Relaxed surfaces of Ni5Fe4 (P4/mmm)

Miller indices refer to the conventional cell with roughly a = 7.5 Å, c = 3.5 Å. A slab's termination, or an adsorbate's site, needn't be the most stable one. Unless it was free, the lattice is the bulk crystal's, which may come from another functional.

A (100) slab (16 Fe and 20 Ni atoms, net moment 62.3 μB), relaxed in r2SCAN with the first 12 atoms held:
36
Lattice="3.5191 0 0 0 7.5461 0 0 0 27.9953" pbc="T T F"
Fe 0 0 12.139
Fe 0 2.511 12.105
Fe 0 5.035 12.105
Ni 1.76 1.237 13.379
Ni 1.76 3.773 13.369
Ni 1.76 6.309 13.379
Ni 0 0 14.616
Fe 0 2.477 14.616
Fe 0 5.069 14.616
Ni 1.76 1.237 15.853
Ni 1.76 3.773 15.863
Ni 1.76 6.309 15.853
Ni 0 0 7.22
Fe 0 2.457 7.193
Fe 0 5.089 7.193
Ni 1.76 3.773 8.237
Ni 1.76 1.232 8.292
Ni 1.76 6.314 8.292
Fe 0 0 9.581
Fe 0 2.515 9.574
Fe 0 5.031 9.574
Ni 1.76 1.252 10.849
Ni 1.76 3.773 10.828
Ni 1.76 6.294 10.849
Fe 0 0 17.092
Fe 0 2.514 17.108
Fe 0 5.032 17.108
Ni 1.76 1.251 18.381
Ni 1.76 3.773 18.382
Ni 1.76 6.295 18.381
Fe 0 0 19.719
Fe 0 2.517 19.695
Fe 0 5.029 19.695
Ni 1.76 1.261 20.822
Ni 1.76 3.773 20.821
Ni 1.76 6.285 20.822

A (100) slab (32 Fe and 40 Ni atoms, net moment 123.2 μB), relaxed in r2SCAN:
72
Lattice="7.0382 0 0 0 7.5461 0 0 0 29.2322" pbc="T T F"
Fe 0 2.443 7.195
Fe 0 5.103 7.195
Ni 0 0 7.268
Ni 1.75 3.773 8.338
Ni 5.288 3.773 8.338
Ni 1.774 1.241 8.367
Ni 5.264 1.241 8.367
Ni 1.774 6.305 8.367
Ni 5.264 6.305 8.367
Fe 3.519 0 9.521
Fe 3.519 2.511 9.498
Fe 3.519 5.035 9.498
Fe 0 0 9.562
Fe 0 2.517 9.568
Fe 0 5.029 9.568
Ni 1.799 3.773 10.839
Ni 5.239 3.773 10.839
Ni 1.786 1.254 10.853
Ni 5.252 1.254 10.853
Ni 1.786 6.292 10.853
Ni 5.252 6.292 10.853
Fe 0 0 12.129
Fe 0 2.514 12.095
Fe 3.519 2.511 12.127
Fe 0 5.032 12.095
Fe 3.519 5.035 12.127
Fe 3.519 0 12.153
Ni 1.758 1.237 13.381
Ni 5.28 1.237 13.381
Ni 1.756 3.773 13.369
Ni 5.282 3.773 13.369
Ni 1.758 6.309 13.381
Ni 5.28 6.309 13.381
Ni 0 0 14.607
Ni 3.519 0 14.625
Fe 0 2.477 14.615
Fe 3.519 2.477 14.618
Fe 0 5.069 14.615
Fe 3.519 5.069 14.618
Ni 1.761 1.237 15.851
Ni 5.277 1.237 15.851
Ni 1.763 3.773 15.863
Ni 5.275 3.773 15.863
Ni 1.761 6.309 15.851
Ni 5.277 6.309 15.851
Fe 0 0 17.08
Fe 3.519 0 17.103
Fe 0 2.511 17.105
Fe 3.519 2.514 17.137
Fe 0 5.035 17.105
Fe 3.519 5.032 17.137
Ni 1.733 1.254 18.38
Ni 5.306 1.254 18.38
Ni 1.72 3.773 18.393
Ni 5.318 3.773 18.393
Ni 1.733 6.292 18.38
Ni 5.306 6.292 18.38
Fe 0 0 19.712
Fe 3.519 0 19.67
Fe 0 2.511 19.734
Fe 3.519 2.517 19.664
Fe 0 5.035 19.734
Fe 3.519 5.029 19.664
Ni 1.745 1.241 20.865
Ni 5.293 1.241 20.865
Ni 1.769 3.773 20.895
Ni 5.269 3.773 20.895
Ni 1.745 6.305 20.865
Ni 5.293 6.305 20.865
Ni 3.519 0 21.965
Fe 3.519 2.443 22.037
Fe 3.519 5.103 22.037

A (201) slab (32 Fe and 40 Ni atoms, net moment 123.8 μB), relaxed in r2SCAN with the first 30 atoms held:
72
Lattice="7.5461 0 0 0 10.3189 0 0 0 24.016" pbc="T T F"
Ni 1.247 0.841 10.069
Ni 3.773 0.841 10.069
Ni 6.299 0.841 10.069
Fe 0 2.989 10.472
Fe 2.511 2.964 10.495
Fe 5.035 2.964 10.495
Ni 1.237 5.096 10.913
Ni 3.773 5.089 10.92
Ni 6.309 5.096 10.913
Ni 0 7.201 11.356
Fe 2.477 7.201 11.356
Fe 5.069 7.201 11.356
Ni 1.237 9.305 11.799
Ni 3.773 9.313 11.792
Ni 6.309 9.305 11.799
Fe 0 1.093 12.24
Fe 2.511 1.118 12.217
Fe 5.035 1.118 12.217
Ni 1.247 3.241 12.643
Ni 3.773 3.241 12.643
Ni 6.299 3.241 12.643
Fe 0 5.389 13.045
Fe 2.511 5.365 13.068
Fe 5.035 5.365 13.068
Ni 1.237 7.496 13.486
Ni 3.773 7.489 13.493
Ni 6.309 7.496 13.486
Ni 0 9.601 13.929
Fe 2.477 9.601 13.929
Fe 5.069 9.601 13.929
Fe 0 6.76 7.214
Fe 2.508 6.825 7.187
Fe 5.039 6.825 7.187
Ni 1.249 8.858 7.607
Ni 3.773 8.871 7.605
Ni 6.297 8.858 7.607
Fe 0 0.63 7.915
Fe 2.511 0.653 7.937
Fe 5.035 0.653 7.937
Ni 1.226 2.695 8.385
Ni 3.773 2.724 8.405
Ni 6.32 2.695 8.385
Ni 0 4.793 8.739
Fe 2.465 4.799 8.708
Fe 5.081 4.799 8.708
Ni 1.246 6.88 9.243
Ni 3.773 6.876 9.231
Ni 6.3 6.88 9.243
Fe 0 9.009 9.688
Fe 2.514 9.031 9.676
Fe 5.032 9.031 9.676
Ni 1.247 1.391 14.35
Ni 3.773 1.399 14.363
Ni 6.3 1.391 14.35
Fe 0 3.489 14.792
Fe 2.521 3.523 14.766
Fe 5.025 3.523 14.766
Ni 1.247 5.643 15.209
Ni 3.773 5.648 15.239
Ni 6.299 5.643 15.209
Fe 0 7.746 15.595
Fe 2.513 7.716 15.63
Fe 5.033 7.716 15.63
Ni 1.238 9.856 15.993
Ni 3.773 9.857 16.005
Ni 6.308 9.856 15.993
Ni 0 1.685 16.431
Fe 2.464 1.594 16.458
Fe 5.082 1.594 16.458
Ni 3.773 3.619 16.806
Ni 1.27 3.727 16.794
Ni 6.276 3.727 16.794

A (110) slab (16 Fe and 20 Ni atoms, net moment 61.8 μB), relaxed in r2SCAN:
36
Lattice="3.5191 0 0 0 10.6718 0 0 0 23.0482" pbc="T T F"
Fe 0 0 7.053
Fe 0 3.555 7.087
Fe 0 7.117 7.087
Ni 1.76 1.772 7.174
Ni 1.76 5.336 7.177
Ni 1.76 8.899 7.174
Ni 0 5.336 8.845
Ni 1.76 0 8.871
Fe 0 1.78 8.872
Ni 1.76 3.588 8.854
Ni 1.76 7.084 8.854
Fe 0 8.892 8.872
Ni 1.76 1.788 10.649
Fe 0 3.582 10.602
Ni 1.76 5.336 10.611
Fe 0 7.09 10.602
Ni 1.76 8.884 10.649
Fe 0 0 10.651
Ni 1.76 0 12.437
Fe 0 1.754 12.447
Ni 1.76 3.548 12.399
Fe 0 5.336 12.397
Ni 1.76 7.124 12.399
Fe 0 8.918 12.447
Ni 0 0 14.203
Ni 1.76 1.748 14.194
Fe 0 3.556 14.176
Ni 1.76 5.336 14.177
Fe 0 7.116 14.176
Ni 1.76 8.924 14.194
Ni 1.76 0 15.872
Ni 1.76 3.563 15.874
Ni 1.76 7.108 15.874
Fe 0 1.781 15.961
Fe 0 5.336 15.995
Fe 0 8.891 15.961

A (001) slab (24 Fe and 30 Ni atoms, net moment 93.5 μB), relaxed in r2SCAN with the first 18 atoms held:
54
Lattice="7.5461 0 0 0 7.5461 0 0 0 22.9377" pbc="T T F"
Ni 0 0 10.589
Fe 2.477 0 10.589
Fe 5.069 0 10.589
Fe 0 2.477 10.589
Fe 2.511 2.511 10.589
Fe 5.035 2.511 10.589
Fe 2.511 5.035 10.589
Fe 5.035 5.035 10.589
Fe 0 5.069 10.589
Ni 1.237 1.237 12.349
Ni 3.773 1.247 12.349
Ni 6.309 1.237 12.349
Ni 1.247 3.773 12.349
Ni 3.773 3.773 12.349
Ni 6.299 3.773 12.349
Ni 1.237 6.309 12.349
Ni 3.773 6.299 12.349
Ni 6.309 6.309 12.349
Ni 0 0 7.121
Fe 2.473 0 7.064
Fe 5.073 0 7.064
Fe 0 2.473 7.064
Fe 2.512 2.512 7.116
Fe 5.034 2.512 7.116
Fe 2.512 5.034 7.116
Fe 5.034 5.034 7.116
Fe 0 5.073 7.064
Ni 1.243 1.243 8.826
Ni 3.773 1.241 8.83
Ni 6.303 1.243 8.826
Ni 1.241 3.773 8.83
Ni 3.773 3.773 8.836
Ni 6.305 3.773 8.83
Ni 1.243 6.303 8.826
Ni 3.773 6.305 8.83
Ni 6.303 6.303 8.826
Ni 0 0 14.119
Fe 2.473 0 14.123
Fe 5.073 0 14.123
Fe 0 2.473 14.123
Fe 2.518 2.518 14.112
Fe 5.028 2.518 14.112
Fe 2.518 5.028 14.112
Fe 5.028 5.028 14.112
Fe 0 5.073 14.123
Ni 1.263 1.263 15.788
Ni 3.773 1.251 15.777
Ni 6.283 1.263 15.788
Ni 1.251 3.773 15.777
Ni 3.773 3.773 15.805
Ni 6.295 3.773 15.777
Ni 1.263 6.283 15.788
Ni 3.773 6.295 15.777
Ni 6.283 6.283 15.788

A (211) slab (40 Fe and 50 Ni atoms, net moment 155.6 μB), relaxed in r2SCAN:
90
Lattice="8.3263 0 0 -2.9746 9.8808 0 0 0 25.5563" pbc="T T F"
Fe 4.532 1.48 7.207
Fe 0.664 4.729 7.193
Fe 5.247 8.001 7.158
Ni 3.437 9.665 7.232
Ni 2.62 3.132 7.286
Ni -1.171 6.43 7.28
Ni 0.36 0.392 7.899
Ni 6.819 2.043 7.936
Fe 3.073 5.412 7.899
Ni 1.176 7.001 7.934
Fe -0.692 8.717 7.905
Ni 4.959 3.715 7.981
Ni 2.684 1.087 8.67
Fe 0.728 2.684 8.693
Ni -1.113 4.345 8.706
Ni 3.47 7.655 8.693
Fe 1.595 9.327 8.711
Fe 5.355 5.986 8.767
Fe 6.847 0.175 9.512
Ni 4.969 1.801 9.531
Ni 1.204 5.04 9.503
Ni 5.747 8.353 9.496
Fe 3.117 3.432 9.57
Fe -0.678 6.706 9.567
Fe 0.799 0.83 10.329
Ni 7.221 2.484 10.345
Fe 1.593 7.403 10.348
Ni -0.298 9.052 10.325
Ni 5.359 4.119 10.38
Ni 3.484 5.745 10.358
Fe 3.071 1.512 11.145
Fe -0.729 4.794 11.132
Ni 1.187 3.168 11.153
Ni 5.73 6.438 11.177
Fe 3.861 8.07 11.158
Ni 1.986 9.75 11.158
Ni 7.228 0.549 11.966
Fe 5.348 2.226 11.95
Ni 3.481 3.866 11.974
Fe 1.612 5.499 11.967
Ni -0.3 7.135 11.982
Fe -2.187 8.789 11.953
Ni 1.189 1.236 12.778
Fe -0.698 2.884 12.781
Ni 5.729 4.543 12.768
Ni 3.864 6.177 12.778
Ni 2 7.811 12.788
Fe 0.1 9.469 12.776
Fe 5.356 0.246 13.606
Ni 3.475 1.924 13.591
Fe 1.59 3.565 13.603
Ni -0.298 5.218 13.574
Fe 6.117 6.854 13.59
Ni 4.247 8.488 13.582
Fe 7.633 0.961 14.411
Ni 5.743 2.603 14.398
Fe 3.868 4.283 14.398
Ni 1.998 5.915 14.379
Fe 0.131 7.559 14.424
Ni -1.785 9.185 14.403
Fe 1.578 1.643 15.228
Ni -0.299 3.301 15.231
Fe 6.135 4.95 15.209
Ni 4.245 6.609 15.199
Ni 2.369 8.234 15.177
Ni 0.508 9.87 15.211
Ni 5.735 0.671 16.025
Fe 3.856 2.297 16.044
Fe 0.08 5.648 15.989
Fe 4.612 8.921 15.987
Ni 1.982 4 16.061
Ni -1.802 7.313 16.054
Fe 6.134 3.026 16.845
Fe 2.374 6.367 16.789
Ni -0.307 1.386 16.886
Ni 4.258 4.699 16.864
Ni 0.516 8.008 16.85
Fe -1.326 9.67 16.863
Ni 3.885 0.429 17.62
Ni 6.553 5.352 17.622
Ni 2.769 8.639 17.575
Ni 2.017 2.08 17.657
Fe 0.095 3.636 17.651
Fe 4.656 6.941 17.657
Fe 6.172 0.992 18.349
Ni 4.292 2.688 18.325
Ni 0.573 5.923 18.277
Ni 5.108 9.221 18.271
Fe 2.481 4.352 18.398
Fe -1.262 7.624 18.363

A (101) slab (32 Fe and 40 Ni atoms, net moment 124.7 μB), relaxed in r2SCAN:
72
Lattice="7.5461 0 0 0 8.3263 0 0 0 25.8517" pbc="T T F"
Fe 0 3.72 7.21
Fe 2.488 3.849 7.24
Fe 5.058 3.849 7.24
Ni 1.247 7.884 7.189
Ni 3.773 7.944 7.194
Ni 6.299 7.884 7.189
Ni 0 1.456 8.095
Fe 2.47 1.485 8.076
Fe 5.076 1.485 8.076
Ni 1.234 5.675 8.142
Ni 3.773 5.691 8.126
Ni 6.312 5.675 8.142
Ni 1.239 3.323 9.224
Ni 3.773 3.333 9.207
Ni 6.307 3.323 9.224
Fe 0 7.584 9.224
Fe 2.519 7.572 9.23
Fe 5.027 7.572 9.23
Fe 2.513 5.246 10.25
Fe 5.033 5.246 10.25
Ni 1.239 1.121 10.269
Ni 3.773 1.122 10.27
Ni 6.307 1.121 10.269
Fe 0 5.219 10.272
Ni 0 2.978 11.348
Fe 2.479 2.985 11.347
Fe 5.067 2.985 11.347
Ni 1.249 7.136 11.336
Ni 3.773 7.135 11.33
Ni 6.297 7.136 11.336
Fe 0 0.727 12.377
Fe 2.514 0.697 12.39
Fe 5.032 0.697 12.39
Ni 1.237 4.846 12.397
Ni 6.309 4.846 12.397
Ni 3.773 4.854 12.393
Ni 1.237 2.591 13.455
Ni 3.773 2.583 13.459
Ni 6.309 2.591 13.455
Fe 0 6.709 13.475
Fe 2.514 6.739 13.462
Fe 5.032 6.739 13.462
Ni 1.249 0.3 14.516
Ni 3.773 0.301 14.522
Ni 6.297 0.3 14.516
Ni 0 4.459 14.504
Fe 2.479 4.452 14.504
Fe 5.067 4.452 14.504
Fe 0 2.218 15.579
Fe 2.513 2.191 15.602
Fe 5.033 2.191 15.602
Ni 1.239 6.315 15.582
Ni 3.773 6.314 15.582
Ni 6.307 6.315 15.582
Ni 1.239 4.113 16.628
Ni 3.773 4.103 16.645
Ni 6.307 4.113 16.628
Fe 0 8.179 16.628
Fe 2.519 8.191 16.622
Fe 5.027 8.191 16.622
Ni 3.773 1.746 17.726
Ni 1.234 1.762 17.71
Ni 6.312 1.762 17.71
Ni 0 5.981 17.757
Fe 2.47 5.952 17.775
Fe 5.076 5.952 17.775
Fe 2.488 3.587 18.612
Fe 5.058 3.587 18.612
Fe 0 3.717 18.642
Ni 3.773 7.819 18.657
Ni 1.247 7.879 18.662
Ni 6.299 7.879 18.662

A (221) slab (40 Fe and 50 Ni atoms, net moment 157.8 μB), relaxed in r2SCAN with the first 36 atoms held:
90
Lattice="10.3189 0 0 4.8005 9.1343 0 0 0 24.4392" pbc="T T F"
Ni 3.959 2.392 10.259
Ni 12.424 5.462 10.259
Ni 10.614 8.456 10.259
Fe 7.919 0.596 10.592
Fe 6.083 3.675 10.619
Fe 4.212 6.732 10.592
Ni 10.031 1.913 10.962
Ni 8.214 4.963 10.991
Ni 6.36 7.989 10.962
Fe 3.682 0.139 11.322
Fe 1.836 3.195 11.322
Ni 10.319 6.234 11.322
Ni 5.807 1.421 11.682
Ni 3.959 4.479 11.682
Ni 12.424 7.506 11.653
Fe 14.555 8.793 12.026
Fe 7.919 2.738 12.052
Fe 6.107 5.736 12.052
Ni 1.559 0.942 12.385
Ni 10.023 4.012 12.385
Ni 8.214 7.006 12.385
Fe 3.682 2.225 12.745
Fe 12.13 5.282 12.718
Fe 10.319 8.28 12.718
Ni 7.63 0.463 13.088
Ni 5.814 3.512 13.117
Ni 3.959 6.539 13.088
Fe 9.755 1.745 13.448
Ni 7.919 4.784 13.448
Fe 6.083 7.823 13.448
Ni 11.878 3.029 13.808
Ni 10.023 6.056 13.779
Ni 8.207 9.105 13.808
Fe 5.518 1.288 14.178
Fe 3.707 4.286 14.178
Fe 12.155 7.343 14.152
Ni 0.02 0.012 7.186
Fe 8.337 2.909 7.201
Fe 6.454 6.027 7.201
Ni 2.101 1.269 7.519
Ni 10.526 4.266 7.584
Ni 8.673 7.333 7.584
Fe 4.232 2.557 7.863
Fe 12.666 5.627 7.878
Fe 10.873 8.594 7.878
Ni 8.215 0.745 8.184
Ni 6.356 3.84 8.17
Ni 4.481 6.926 8.184
Fe 10.34 2.038 8.443
Fe 6.614 8.205 8.443
Fe 8.463 5.113 8.463
Ni 4.006 0.335 8.787
Ni 2.161 3.39 8.787
Ni 10.609 6.409 8.832
Fe 6.12 1.597 9.153
Fe 4.261 4.674 9.153
Ni 12.702 7.674 9.17
Ni 14.815 8.95 9.548
Ni 8.227 2.871 9.562
Ni 6.369 5.946 9.562
Fe 1.847 1.116 9.909
Fe 10.329 4.174 9.945
Fe 8.5 7.202 9.945
Ni 7.617 2.561 14.517
Ni 5.81 5.551 14.517
Ni 14.267 8.619 14.513
Fe 1.279 0.772 14.826
Fe 9.741 3.815 14.801
Fe 7.909 6.848 14.801
Ni 3.413 2.062 15.286
Ni 11.843 5.071 15.281
Ni 9.999 8.124 15.281
Fe 7.343 0.283 15.589
Ni 5.524 3.337 15.636
Fe 3.667 6.368 15.589
Ni 7.655 4.625 15.922
Ni 9.46 1.557 15.959
Ni 5.78 7.649 15.959
Fe 11.673 2.846 16.287
Fe 9.81 5.926 16.281
Fe 7.95 9.009 16.287
Ni 5.281 1.117 16.527
Ni 3.446 4.155 16.527
Ni 11.907 7.193 16.532
Fe 7.407 2.443 16.888
Fe 5.608 5.42 16.888
Fe 14.049 8.488 16.911
Ni 9.556 3.657 17.134
Ni 7.683 6.757 17.134
Ni 1.014 0.613 17.176

A (210) slab (32 Fe and 40 Ni atoms, net moment 123.5 μB), relaxed in r2SCAN with the first 30 atoms held:
72
Lattice="3.5191 0 0 0 16.8736 0 0 0 27.1386" pbc="T T F"
Fe 0 0.006 11.037
Fe 0 11.232 11.001
Fe 0 5.59 11.052
Ni 1.76 1.715 11.607
Ni 1.76 7.307 11.588
Ni 1.76 12.927 11.602
Ni 0 3.375 12.16
Fe 0 9.001 12.154
Fe 0 14.622 12.166
Ni 1.76 5.034 12.713
Ni 1.76 10.696 12.718
Ni 1.76 16.316 12.732
Fe 0 1.159 13.268
Fe 0 6.743 13.283
Fe 0 12.391 13.319
Ni 1.76 2.822 13.819
Ni 1.76 8.437 13.847
Ni 1.76 14.052 13.875
Fe 0 4.482 14.375
Fe 0 10.13 14.412
Fe 0 15.714 14.427
Ni 1.76 0.558 14.963
Ni 1.76 6.177 14.977
Ni 1.76 11.839 14.982
Fe 0 2.252 15.528
Fe 0 7.872 15.541
Ni 0 13.499 15.535
Ni 1.76 3.947 16.092
Ni 1.76 9.566 16.107
Ni 1.76 15.158 16.088
Ni 1.76 5.155 7.233
Ni 1.76 16.414 7.24
Ni 1.76 10.708 7.277
Fe 0 1.221 7.626
Fe 0 6.849 7.707
Fe 0 12.338 7.723
Ni 1.76 2.786 8.248
Ni 1.76 14.039 8.212
Ni 1.76 8.429 8.255
Fe 0 4.443 8.719
Fe 0 15.694 8.717
Ni 0 10.104 8.791
Ni 1.76 0.571 9.356
Ni 1.76 6.188 9.371
Ni 1.76 11.802 9.361
Fe 0 2.259 9.95
Fe 0 7.926 9.916
Fe 0 13.495 9.914
Ni 1.76 3.933 10.495
Ni 1.76 9.577 10.465
Ni 1.76 15.192 10.459
Fe 0 0.002 16.658
Fe 0 5.645 16.7
Fe 0 11.284 16.656
Ni 1.76 1.665 17.209
Ni 1.76 7.285 17.219
Ni 1.76 12.908 17.182
Fe 0 14.6 17.743
Fe 0 3.361 17.772
Fe 0 8.976 17.786
Ni 1.76 5.122 18.368
Ni 1.76 10.712 18.41
Ni 1.76 16.358 18.402
Ni 0 6.769 18.868
Fe 0 1.162 18.969
Fe 0 12.414 18.989
Ni 1.76 14.066 19.329
Ni 1.76 2.848 19.362
Ni 1.76 8.416 19.361
Fe 0 4.444 19.876
Fe 0 9.944 19.93
Fe 0 15.558 19.931

A (111) slab (32 Fe and 40 Ni atoms, net moment 124.7 μB), relaxed in r2SCAN with the first 30 atoms held:
72
Lattice="8.3263 0 0 1.4873 8.1924 0 0 0 25.4048" pbc="T T F"
Ni 4.965 1.818 10.505
Ni 2.676 4.56 10.505
Ni 8.704 7.266 10.485
Fe 3.076 0.243 10.991
Fe 0.788 2.983 10.991
Ni 6.839 5.709 10.991
Ni 7.226 1.408 11.476
Ni 4.974 4.153 11.496
Ni 2.676 6.858 11.476
Fe 3.076 2.568 11.973
Fe 9.084 5.302 11.955
Fe 6.839 7.991 11.955
Ni 1.189 0.992 12.459
Ni 7.216 3.746 12.459
Ni 4.974 6.431 12.459
Fe 9.114 7.609 12.945
Fe 5.352 2.186 12.964
Fe 3.107 4.875 12.964
Ni 3.478 0.577 13.443
Ni 1.189 3.319 13.443
Ni 7.216 6.024 13.422
Fe 7.627 1.742 13.928
Ni 5.352 4.468 13.928
Fe 3.076 7.193 13.928
Ni 5.738 0.166 14.414
Ni 3.487 2.911 14.434
Ni 1.189 5.616 14.414
Fe 1.589 1.326 14.911
Fe 7.597 4.06 14.893
Fe 5.352 6.749 14.893
Fe 2.202 1.839 7.194
Fe 8.285 4.665 7.223
Fe 6.07 7.318 7.223
Ni 0.359 0.3 7.677
Ni 6.426 3.053 7.735
Ni 4.152 5.777 7.735
Fe 4.54 1.496 8.02
Fe 2.283 4.2 8.02
Ni 8.305 6.933 8.081
Ni 8.719 2.652 8.5
Ni 4.167 8.105 8.5
Ni 6.455 5.389 8.564
Fe 6.819 1.03 8.97
Fe 4.553 3.801 9.031
Fe 2.231 6.525 8.97
Ni 2.685 2.241 9.5
Ni 8.721 4.982 9.511
Ni 6.459 7.691 9.511
Fe 0.789 0.659 10.025
Fe 6.849 3.415 10.052
Fe 4.583 6.128 10.052
Ni 5.733 2.509 15.404
Ni 3.493 5.192 15.404
Ni 9.528 7.954 15.386
Fe 3.857 0.939 15.883
Fe 1.613 3.628 15.883
Fe 7.624 6.364 15.86
Ni 8.029 2.078 16.431
Ni 5.739 4.791 16.397
Ni 3.479 7.529 16.431
Fe 6.168 0.494 16.862
Ni 3.883 3.241 16.911
Fe 1.588 5.98 16.862
Ni 2.014 1.681 17.309
Ni 8.043 4.396 17.307
Ni 5.762 7.129 17.307
Fe 0.116 0.097 17.747
Fe 6.126 2.82 17.731
Fe 3.869 5.524 17.731
Ni 4.272 1.19 18.169
Ni 1.934 3.991 18.169
Ni 7.983 6.664 18.189

A (310) slab (40 Fe and 50 Ni atoms, net moment 155.3 μB), relaxed in r2SCAN:
90
Lattice="3.5191 0 0 0 23.8629 0 0 0 25.3286" pbc="T T F"
Fe 0 3.313 7.223
Ni 1.76 7.134 7.216
Fe 0 11.321 7.2
Ni 1.76 15.104 7.244
Ni 1.76 23.015 7.197
Fe 0 19.17 7.255
Fe 0 0.748 7.868
Fe 0 8.724 7.909
Ni 1.76 4.776 7.955
Ni 1.76 12.736 7.965
Ni 0 16.694 7.96
Ni 1.76 20.669 7.963
Ni 1.76 2.341 8.625
Ni 1.76 10.295 8.625
Fe 0 14.322 8.64
Fe 0 6.354 8.667
Ni 1.76 18.24 8.651
Fe 0 22.253 8.654
Ni 1.76 0.002 9.485
Fe 0 3.969 9.493
Ni 1.76 7.977 9.495
Fe 0 11.897 9.488
Ni 1.76 15.908 9.482
Fe 0 19.873 9.508
Fe 0 1.587 10.308
Ni 1.76 5.579 10.311
Ni 0 9.546 10.256
Ni 1.76 13.521 10.299
Fe 0 17.472 10.25
Ni 1.76 21.484 10.307
Ni 1.76 11.102 11.042
Ni 1.76 3.163 11.092
Fe 0 7.201 11.071
Fe 0 15.114 11.081
Ni 1.76 19.076 11.086
Fe 0 23.071 11.091
Ni 1.76 8.764 11.828
Ni 1.76 0.823 11.883
Fe 0 4.739 11.881
Fe 0 12.721 11.865
Ni 1.76 16.713 11.876
Fe 0 20.675 11.887
Fe 0 10.332 12.618
Ni 0 2.386 12.664
Ni 1.76 6.361 12.65
Ni 1.76 14.318 12.664
Fe 0 18.304 12.711
Ni 1.76 22.274 12.678
Fe 0 0.034 13.448
Ni 1.76 3.949 13.446
Fe 0 7.96 13.441
Ni 1.76 11.922 13.452
Fe 0 15.914 13.463
Ni 1.76 19.871 13.5
Ni 1.76 1.61 14.236
Fe 0 5.564 14.238
Ni 1.76 9.56 14.242
Fe 0 13.521 14.247
Ni 1.76 17.533 14.287
Fe 0 21.435 14.257
Fe 0 3.186 15.021
Ni 1.76 7.151 15.022
Ni 1.76 15.114 15.03
Ni 1.76 23.057 15.017
Fe 0 11.163 15.078
Ni 0 19.09 15.073
Fe 0 0.804 15.835
Ni 1.76 4.771 15.844
Fe 0 8.763 15.821
Ni 1.76 12.727 15.847
Fe 0 16.739 15.841
Ni 1.76 20.658 15.834
Ni 1.76 2.432 16.703
Fe 0 6.382 16.675
Ni 1.76 10.395 16.677
Fe 0 14.314 16.689
Ni 1.76 18.34 16.703
Fe 0 22.282 16.662
Ni 1.76 7.967 17.366
Ni 0 11.942 17.369
Ni 1.76 15.9 17.364
Fe 0 19.911 17.42
Ni 1.76 23.86 17.374
Fe 0 4.024 17.46
Fe 0 1.459 18.105
Ni 1.76 5.621 18.132
Fe 0 9.465 18.074
Ni 1.76 13.532 18.084
Fe 0 17.315 18.128
Ni 1.76 21.501 18.113
